Relaxed crystal structures

CuCrSe2 (R3m), relaxed in PBE:
{"group": "R3m", "cell": {"a": 3.749, "c": 19.086}, "sites": [["Cu", "3a", 0, 0, 0], ["Cr", "3a", 0, 0, 0.143], ["Se", "3a", 0, 0, 0.3977], ["Se", "3a", 0, 0, 0.8772]]}

CrSeBr (F-43m), relaxed in PBE:
{"group": "F-43m", "cell": {"a": 10.574}, "sites": [["Cr", "16e", 0.12, 0.12, 0.12], ["Se", "16e", 0.8859, 0.8859, 0.8859], ["Br", "16e", 0.3702, 0.3702, 0.3702]]}

KCrSe2 (Fd-3m), relaxed in PBE:
{"group": "Fd-3m", "origin": 2, "cell": {"a": 11.457}, "sites": [["K", "16c", 0, 0, 0], ["Cr", "16d", 0.5, 0.5, 0.5], ["Se", "32e", 0.2718, 0.2718, 0.2718]]}

CrSeCl (P213), relaxed in PBE:
{"group": "P2_13", "cell": {"a": 6.167}, "sites": [["Cr", "4a", 0.9977, 0.9977, 0.9977], ["Se", "4a", 0.3479, 0.3479, 0.3479], ["Cl", "4a", 0.6526, 0.6526, 0.6526]]}
